Relaxed structures from a DFT study of gaseous PH2(SiMe3); name: (trimethylsilyl)phosphine

They can include metastable forms and fragments. An ion may have rearranged or come apart. Learned potentials proposed many of the starting structures.

The neutral form of PH2(SiMe3) (3 C, 11 H, 1 P and 1 Si atoms, singlet), relaxed in ωB97X-D3(BJ):
16
pbc="F F F"
P -1.888 -1.354 -0.29
H -2.675 -0.281 -0.786
H -2.313 -1.182 1.054
C 0.654 0.205 -1.768
Si -0.022 -0.116 -0.052
C 1.193 -1.128 0.949
C -0.371 1.507 0.813
H 1.589 0.787 -1.715
H -0.064 0.775 -2.379
H 0.87 -0.74 -2.292
H 2.142 -0.582 1.076
H 1.415 -2.086 0.453
H 0.795 -1.35 1.952
H -1.097 2.11 0.246
H -0.784 1.338 1.82
H 0.555 2.097 0.919

The cation of PH2(SiMe3) (3 C, 11 H, 1 P and 1 Si atoms, charge +1, doublet), relaxed in ωB97X-D3(BJ):
16
pbc="F F F"
P -1.387 -1.289 -1.066
H -1.273 -2.685 -0.935
H -1.585 -1.094 -2.446
C -0.62 1.808 -0.27
Si 0.055 0.138 0.135
C 1.683 -0.277 -0.646
C -0.17 -0.446 1.871
H -0.604 2.014 -1.351
H 0.019 2.563 0.218
H -1.644 1.944 0.109
H 1.967 -1.329 -0.497
H 2.447 0.347 -0.149
H 1.709 -0.04 -1.719
H 0.1 -1.505 1.994
H -1.198 -0.29 2.231
H 0.502 0.142 2.519

The neutral form of PH(SiMe3) (3 C, 10 H, 1 P and 1 Si atoms, doublet), relaxed in ωB97X-D3(BJ):
15
pbc="F F F"
P 1.505 0.848 1.823
H 0.508 1.786 2.216
C 1.167 -1.321 -0.697
Si 0.213 0.037 0.17
C -0.188 1.414 -1.036
C -1.369 -0.651 0.9
H 1.42 -2.135 0
H 0.572 -1.75 -1.519
H 2.107 -0.935 -1.123
H -0.745 2.225 -0.542
H -0.808 1.028 -1.863
H 0.728 1.845 -1.47
H -1.942 0.133 1.419
H -1.16 -1.455 1.623
H -2.007 -1.068 0.102

The cation of PH(SiMe3) (3 C, 10 H, 1 P and 1 Si atoms, charge +1, singlet), relaxed in ωB97X-D3(BJ):
15
pbc="F F F"
P 0.594 0.864 -1.878
H -0.345 1.913 -1.694
C -1.795 0.318 0.617
Si -0.35 -0.296 -0.331
C 1.473 1.124 -0.186
C 0.345 -1.941 0.081
H -1.768 -0.021 1.664
H -1.882 1.414 0.578
H -2.704 -0.105 0.152
H 0.987 0.828 0.788
H 2.437 0.601 -0.208
H 1.616 2.206 -0.057
H 0.427 -2.087 1.17
H 1.321 -2.113 -0.395
H -0.355 -2.705 -0.302

The anion of PH(SiMe3) (3 C, 10 H, 1 P and 1 Si atoms, charge -1, singlet), relaxed in ωB97X-D3(BJ):
15
pbc="F F F"
P 1.59 0.837 1.866
H 0.606 1.785 2.297
C 1.158 -1.292 -0.671
Si 0.294 0.102 0.288
C -0.218 1.371 -1.038
C -1.372 -0.638 0.843
H 1.411 -2.124 0.007
H 0.52 -1.685 -1.482
H 2.098 -0.925 -1.116
H -0.756 2.213 -0.568
H -0.874 0.928 -1.809
H 0.677 1.786 -1.529
H -1.958 0.119 1.391
H -1.199 -1.482 1.531
H -1.977 -0.994 -0.011
